Relaxed structures: Nb(110) on Al-ended Ti2AlC(0001) (211 MAX structure)

The metal film is strained to fit the substrate, and the learned potential PET-MAD placed it. DFT then relaxed the substrate's upper half and the film's two nearest planes, with the rest of the film rigid.

The substrate's slab alone (20 Al, 20 C and 40 Ti atoms), relaxed in r2SCAN+rVV10:
80
Lattice="4.5741 -2.6409 0 7.6235 13.2043 0 0 0 31.9954" pbc="T T F"
Ti 1.524 -0.88 5.5
Ti 4.574 -0.88 5.5
Ti 3.049 1.761 5.5
Ti 6.098 1.761 5.5
Ti 4.574 4.401 5.5
Ti 7.623 4.401 5.5
Ti 6.098 7.042 5.5
Ti 9.148 7.042 5.5
Ti 7.623 9.683 5.5
Ti 10.672 9.683 5.5
C -0.001 0 6.618
C 3.049 0 6.618
C 1.524 2.641 6.618
C 4.574 2.641 6.618
C 3.049 5.281 6.618
C 6.098 5.281 6.618
C 4.574 7.922 6.618
C 7.623 7.922 6.618
C 6.098 10.563 6.618
C 9.148 10.563 6.618
Ti 3.049 -1.761 7.792
Ti 1.524 0.88 7.792
Ti 4.574 0.88 7.792
Ti 3.049 3.52 7.792
Ti 6.098 3.52 7.792
Ti 4.574 6.161 7.792
Ti 7.623 6.161 7.792
Ti 6.098 8.802 7.792
Ti 9.148 8.802 7.792
Ti 7.623 11.443 7.792
Al 1.525 -0.88 10.059
Al 4.574 -0.88 10.059
Al 3.049 1.761 10.059
Al 6.099 1.761 10.059
Al 4.574 4.401 10.059
Al 7.624 4.401 10.059
Al 6.099 7.042 10.059
Al 9.148 7.042 10.059
Al 7.624 9.683 10.059
Al 10.673 9.683 10.059
Ti 3.049 -1.76 12.334
Ti 1.525 0.88 12.334
Ti 4.574 0.88 12.334
Ti 3.049 3.521 12.334
Ti 6.099 3.521 12.334
Ti 4.574 6.162 12.334
Ti 7.624 6.162 12.334
Ti 6.099 8.803 12.334
Ti 9.148 8.803 12.334
Ti 7.624 11.444 12.334
C 0 0 13.472
C 3.049 0 13.472
C 1.524 2.641 13.472
C 4.574 2.641 13.472
C 3.049 5.282 13.472
C 6.098 5.282 13.472
C 4.574 7.923 13.472
C 7.623 7.923 13.472
C 6.098 10.564 13.472
C 9.148 10.564 13.472
Ti 1.524 -0.88 14.634
Ti 4.574 -0.88 14.634
Ti 3.049 1.761 14.634
Ti 6.098 1.761 14.634
Ti 4.574 4.402 14.634
Ti 7.623 4.402 14.634
Ti 6.098 7.043 14.634
Ti 9.148 7.042 14.634
Ti 7.623 9.683 14.634
Ti 10.672 9.683 14.634
Al 3.049 -1.76 16.864
Al 1.524 0.88 16.864
Al 4.574 0.881 16.864
Al 3.049 3.521 16.864
Al 6.098 3.521 16.864
Al 4.574 6.162 16.864
Al 7.623 6.162 16.864
Al 6.098 8.803 16.864
Al 9.148 8.803 16.864
Al 7.623 11.444 16.864

The strained film alone (44 Nb atoms), relaxed in r2SCAN+rVV10:
44
Lattice="4.5741 -2.6409 0 7.6235 13.2043 0 0 0 31.9954" pbc="T T F"
Nb 1.982 0.245 18.998
Nb 4.754 0.245 18.998
Nb 2.952 2.885 18.998
Nb 5.724 2.885 18.998
Nb 3.922 5.526 18.998
Nb 6.694 5.526 18.998
Nb 4.892 8.167 18.998
Nb 7.665 8.167 18.998
Nb 10.437 8.167 18.998
Nb 8.635 10.808 18.998
Nb 11.407 10.808 18.998
Nb 2.88 -1.076 21.333
Nb 1.078 1.565 21.333
Nb 3.851 1.565 21.333
Nb 6.623 1.565 21.333
Nb 4.821 4.206 21.333
Nb 7.593 4.206 21.333
Nb 5.791 6.847 21.333
Nb 8.563 6.847 21.333
Nb 6.761 9.488 21.333
Nb 9.534 9.488 21.333
Nb 7.732 12.129 21.333
Nb 1.978 0.246 23.733
Nb 4.75 0.246 23.733
Nb 2.948 2.887 23.733
Nb 5.72 2.887 23.733
Nb 3.918 5.528 23.733
Nb 6.691 5.528 23.733
Nb 4.889 8.168 23.733
Nb 7.661 8.168 23.733
Nb 10.433 8.168 23.733
Nb 8.631 10.809 23.733
Nb 11.403 10.809 23.733
Nb 2.879 -1.075 26.063
Nb 1.077 1.566 26.063
Nb 3.849 1.566 26.063
Nb 6.621 1.566 26.063
Nb 4.819 4.207 26.063
Nb 7.592 4.207 26.063
Nb 5.79 6.848 26.063
Nb 8.562 6.848 26.063
Nb 6.76 9.489 26.063
Nb 9.532 9.489 26.063
Nb 7.73 12.13 26.063
